Relaxed structures: P42/mnm IrO2(100) on Pnma CaTiO3(001)

3 cells of IrO2(100) on 1 of CaTiO3(001), with [01-1] along [100]; the film is strained by −0.5% and −1.5% in the plane and +1.4% along its normal. The learned potential PET-MAD placed the film on the substrate, for up to three pairs of terminations. DFT then relaxed up to 6 Å on each side of the interface, with the rest of the substrate held and the rest of the film rigid, and the same atoms of each slab alone.

The strained slab of P42/mnm IrO2(100) alone (18 Ir and 36 O atoms), relaxed in r2SCAN+rVV10:
54
Lattice="5.4441 0 0 0 7.62 0 0 0 26.88" pbc="T T F"
O 3.926 0.95 6.837
O 0.297 3.49 6.838
O 2.112 6.03 6.837
Ir 5.41 1.81 7.747
Ir 1.781 4.351 7.747
Ir 3.596 6.891 7.747
O 1.662 2.516 8.55
O 3.477 5.056 8.55
O 5.292 7.595 8.55
O 4.398 2.496 9.252
O 0.768 5.036 9.252
O 2.583 7.576 9.251
Ir 2.704 1.786 10.018
Ir 4.518 4.326 10.018
Ir 0.889 6.867 10.018
O 1.064 1.038 10.862
O 2.879 3.578 10.862
O 4.694 6.118 10.861
O 3.792 1.033 11.47
O 0.163 3.573 11.47
O 1.977 6.113 11.47
Ir 5.425 1.786 12.305
Ir 1.796 4.326 12.305
Ir 3.611 6.866 12.305
O 1.617 2.538 13.139
O 3.432 5.078 13.139
O 5.246 7.618 13.139
O 2.523 0.001 13.742
O 4.338 2.541 13.742
O 0.709 5.081 13.742
Ir 2.702 1.792 14.576
Ir 4.517 4.332 14.576
Ir 0.887 6.872 14.576
O 1.069 1.033 15.428
O 2.884 3.573 15.428
O 4.699 6.113 15.428
O 3.793 1.035 16.011
O 0.163 3.575 16.011
O 1.978 6.115 16.011
Ir 5.43 1.788 16.864
Ir 1.801 4.328 16.864
Ir 3.616 6.868 16.864
O 1.639 2.529 17.693
O 3.454 5.069 17.693
O 5.269 7.609 17.693
O 2.537 0.001 18.294
O 4.352 2.541 18.294
O 0.722 5.081 18.294
Ir 2.683 1.817 19.137
Ir 4.498 4.357 19.137
Ir 0.868 6.897 19.137
O 1.333 0.862 20.147
O 3.147 3.402 20.147
O 4.962 5.942 20.147
